Relaxed crystal structures

K3AlBi2 (Ibam), relaxed in r2SCAN+rVV10:
{"group": "Ibam", "cell": {"a": 8.586, "b": 15.012, "c": 7.276}, "sites": [["K", "4a", 0, 0, 0.25], ["K", "8j", 0.1935, 0.3246, 0], ["Al", "4b", 0.5, 0, 0.25], ["Bi", "8j", 0.1891, 0.5955, 0]]}

Cs2KAlAs2 (Ibam), relaxed in r2SCAN+rVV10:
{"group": "Ibam", "cell": {"a": 7.575, "b": 15.829, "c": 6.727}, "sites": [["K", "4a", 0, 0, 0.25], ["Cs", "8j", 0.2484, 0.3235, 0], ["Al", "4b", 0.5, 0, 0.25], ["As", "8j", 0.1787, 0.5851, 0]]}

Na2LiAlAs2 (Ibam), relaxed in r2SCAN+rVV10:
{"group": "Ibam", "cell": {"a": 5.907, "b": 13.744, "c": 6.03}, "sites": [["Li", "4a", 0, 0, 0.25], ["Na", "8j", 0.2685, 0.3226, 0], ["Al", "4b", 0.5, 0, 0.25], ["As", "8j", 0.2291, 0.6057, 0]]}

Rb2KAlAs2 (Ibam), relaxed in r2SCAN+rVV10:
{"group": "Ibam", "cell": {"a": 7.638, "b": 15.036, "c": 6.672}, "sites": [["K", "4a", 0, 0, 0.25], ["Rb", "8j", 0.2309, 0.3224, 0], ["Al", "4b", 0.5, 0, 0.25], ["As", "8j", 0.1793, 0.5892, 0]]}

Cs2KAlAs2 (Pccm), relaxed in r2SCAN+rVV10:
{"group": "Pccm", "cell": {"a": 7.595, "b": 7.922, "c": 6.72}, "sites": [["Al", "2e", 0, 0, 0.25], ["K", "2f", 0.5, 0, 0.25], ["As", "4q", 0.1789, 0.1694, 0], ["Cs", "4q", 0.2425, 0.6448, 0]]}

Cs2KAlAs2 (Immm), relaxed in r2SCAN+rVV10:
{"group": "Immm", "cell": {"a": 5.993, "b": 10.227, "c": 15.486}, "sites": [["Al", "4i", 0, 0, 0.0941], ["As", "4i", 0, 0, 0.2453], ["As", "4g", 0, 0.1921, 0], ["K", "4j", 0.5, 0, 0.367], ["Cs", "8l", 0, 0.2978, 0.3558]]}
